Relaxed surfaces of LaV3O9 (C2221)

Miller indices refer to the conventional cell with roughly a = 11.9 Å, b = 9.2 Å, c = 7.7 Å. A slab's termination, or an adsorbate's site, needn't be the most stable one. Unless it was free, the lattice is the bulk crystal's, which may come from another functional.

A (100) slab (4 La, 36 O and 12 V atoms), relaxed in r2SCAN with the first 22 atoms held:
52
Lattice="7.7584 0 0 0 9.0541 0 0 0 29.1388" pbc="T T F"
O 0.624 1.28 11.843
O 7.135 7.774 11.843
O 2.435 3.306 12.915
O 5.323 5.748 12.915
O 5.532 2.899 13.129
O 2.227 6.155 13.129
O 0 4.527 13.165
V 6.094 4.346 13.7
V 1.664 4.708 13.7
O 2.114 0.047 13.803
O 5.644 9.007 13.803
O 5.993 4.48 15.336
O 1.765 4.575 15.336
V 2.215 0.181 15.439
V 5.543 8.873 15.439
O 3.879 0 15.973
O 1.652 1.628 16.01
O 6.106 7.426 16.01
O 6.314 1.221 16.224
O 1.444 7.833 16.224
O 4.503 3.247 17.296
O 3.255 5.807 17.296
O 6.292 4.195 7.886
O 1.467 4.859 7.886
O 3.879 4.527 9.153
V 5.612 4.217 9.305
V 2.146 4.837 9.305
O 5.901 2.737 10.105
O 1.857 6.317 10.105
O 1.541 3.371 10.266
O 6.217 5.684 10.266
O 3.19 1.225 11.198
O 4.568 7.829 11.198
V 1.935 2.299 11.546
V 5.823 6.755 11.546
La 5.798 1.049 11.644
La 1.96 8.005 11.644
La 1.919 3.478 17.495
La 5.839 5.576 17.495
V 5.814 2.228 17.592
V 1.944 6.826 17.592
O 7.069 3.302 17.941
O 0.689 5.752 17.941
O 5.42 1.156 18.873
O 2.338 7.898 18.873
O 2.022 1.79 19.034
O 5.736 7.264 19.034
V 1.733 0.31 19.834
V 6.025 8.744 19.834
O 0 0 19.986
O 2.413 0.332 21.253
O 5.346 8.722 21.253

A (310) slab (6 La, 54 O and 18 V atoms), relaxed in r2SCAN with the first 48 atoms held:
78
Lattice="7.7584 0 0 0 14.8407 0 0 0 29.8565" pbc="T T F"
O 5.323 2.338 12.009
O 2.227 2.797 12.041
V 1.94 13.465 12.184
O 3.255 12.444 12.344
O 0 1.322 12.731
La 5.819 12.311 12.693
O 0.624 12.658 12.829
V 2.215 6.546 12.913
O 1.652 8.101 12.853
O 2.435 0.103 12.994
V 1.664 1.703 13.147
V 5.543 6.216 13.059
O 6.314 7.815 13.212
V 6.094 1.372 13.293
O 4.503 10.101 13.377
O 5.532 14.657 13.354
O 3.879 6.597 13.475
La 1.94 10.447 13.514
O 7.135 10.315 13.862
V 5.819 9.293 14.022
O 6.106 5.121 14.166
O 1.444 5.58 14.197
O 1.765 2.24 14.698
O 5.993 2.153 14.736
O 2.114 12.32 15.121
O 5.644 12.233 15.159
O 5.323 8.893 15.659
O 2.227 9.352 15.691
V 1.94 5.18 15.834
O 3.255 4.159 15.995
La 5.819 4.026 16.343
O 0 7.877 16.381
O 0.624 4.372 16.48
O 1.652 14.657 16.503
O 2.435 6.658 16.644
V 2.215 13.101 16.564
V 5.543 12.771 16.709
V 1.664 8.258 16.797
V 6.094 7.927 16.943
O 6.314 14.37 16.863
O 4.503 1.815 17.027
O 5.532 6.372 17.004
O 3.879 13.152 17.126
La 1.94 2.162 17.164
O 7.135 2.029 17.512
V 5.819 1.008 17.672
O 6.106 11.676 17.816
O 1.444 12.135 17.847
O 1.417 14.23 7.763
O 6.359 13.711 8.016
O 3.862 14.242 8.952
V 2.177 14.733 9.047
O 1.987 1.582 9.213
V 5.601 14.218 9.301
O 6.036 1.099 9.637
O 4.463 3.448 9.651
La 1.977 3.698 9.995
O 7.276 3.482 10.129
V 5.797 2.694 10.314
O 5.926 13.148 10.618
O 1.565 13.847 10.557
O 2.068 5.783 11.455
O 5.669 5.648 11.572
O 1.79 8.825 18.284
O 5.947 8.69 18.402
O 2.046 1.325 19.238
O 5.444 0.626 19.3
V 1.918 11.779 19.543
O 3.397 10.992 19.728
La 5.856 10.775 19.862
O 0.584 11.025 20.205
O 2.156 13.375 20.219
V 1.721 0.256 20.556
O 5.866 12.891 20.644
V 6.056 14.581 20.809
O 7.741 0.231 20.904
O 2.48 0.763 21.84
O 5.297 0.243 22.094
